Relaxed point defects in Hf7ZrO16 (I-4m2)

Each is one defect in a periodic cell, named by the atoms that it adds and removes. Nearby atoms may have rearranged, and its site needn't be the most stable one. Unless it was free, the lattice is the bulk crystal's, which may come from another functional.

One interstitial N atom (Hf28NO64Zr4, charge +4, atomic moments summing to 0.9 μB), loosely relaxed in r2SCAN:
97
Lattice="-7.1596 -7.1596 0 7.1596 -7.1596 0 0 0 10.4115" pbc="T T T"
Hf -0.01 -10.659 0.018
Hf -0.083 -3.886 0.065
Zr -3.535 -3.546 0.084
Hf -3.6 -7.104 0.184
O 0.074 -1.888 0.657
O -3.974 -9.059 0.819
O 0.025 -12.458 0.974
O -0.562 -5.608 1.036
O 3.553 -8.824 1.104
O 3.679 -5.378 1.113
O -0.052 -8.875 1.171
O -3.698 -5.312 1.233
O 1.559 -3.905 1.422
O 1.757 -10.61 1.539
O 5.523 -7.21 1.529
O -5.514 -7.145 1.545
O 1.708 -7.035 1.517
O -1.711 -10.688 1.61
O -1.879 -3.575 1.59
O -2.264 -7.27 1.896
Hf 1.483 -1.985 2.128
Hf -1.708 -12.56 2.433
Hf 1.715 -12.397 2.502
Hf 1.782 -8.819 2.544
Hf 5.218 -8.928 2.582
Hf -1.588 -8.991 2.686
Hf -1.858 -5.392 2.749
Hf 2.031 -5.373 2.777
O -3.766 -8.788 3.288
O -0.143 -2.306 3.309
O -0.002 -12.824 3.582
O 0.09 -5.354 3.612
O 3.481 -9.113 3.669
O 0.104 -8.756 3.733
O 3.86 -5.38 3.753
O -5.518 -7.832 3.945
O -3.873 -5.495 3.892
O 1.556 -10.785 4.118
N -4.275 -7.942 4.094
O 1.972 -7.074 4.131
O 1.973 -3.627 4.075
O -1.818 -10.41 4.232
O 5.375 -7.501 4.194
O -1.938 -3.878 4.306
O -1.752 -7.023 4.378
Hf 3.339 -10.7 5.105
Hf 0.001 -3.582 5.06
Zr 0.171 -7.07 5.2
Zr -0.111 -14.139 5.271
Hf 3.678 -7.213 5.301
Hf 3.616 -3.678 5.347
Hf -0.094 -10.546 5.362
Hf -3.309 -6.822 5.647
O 0.407 -1.716 5.886
O -3.636 -8.835 6.068
O -0.315 -12.378 6.18
O 3.604 -9.017 6.32
O 3.628 -5.446 6.324
O 0.019 -5.338 6.297
O -0.145 -8.801 6.369
O -3.418 -4.976 6.549
O -5.272 -6.862 6.626
O 1.826 -7.181 6.738
O 5.431 -7.182 6.733
O 1.907 -3.6 6.708
O 1.644 -10.696 6.758
O -1.914 -10.647 6.844
O -1.306 -3.305 6.801
O -1.944 -7.012 7.141
Hf -5.334 -8.852 7.553
Hf -1.758 -12.474 7.833
Hf 1.82 -8.92 7.828
Hf 1.759 -5.333 7.808
Hf -1.69 -5.032 7.802
Hf 5.321 -8.861 7.898
Hf -1.759 -8.906 7.971
Hf -5.177 -5.276 8.027
O 0.071 -1.383 8.515
O -3.66 -9.199 8.636
O 0.06 -12.568 8.78
O 3.542 -5.345 8.848
O 0.085 -8.995 8.944
O 3.553 -8.929 8.924
O -0.075 -5.521 8.939
O -3.363 -5.334 9.081
O 1.814 -7.144 9.328
O -5.22 -7.039 9.317
O 1.586 -3.703 9.269
O -1.714 -3.427 9.319
O -1.758 -10.786 9.391
O 1.832 -10.804 9.402
O 5.333 -7.078 9.355
O -1.855 -7.608 9.718
Hf -7.089 -7.111 10.25
Zr 3.453 -3.619 10.222
Hf 0.053 -7.206 10.369
Hf 3.573 -7.097 10.381
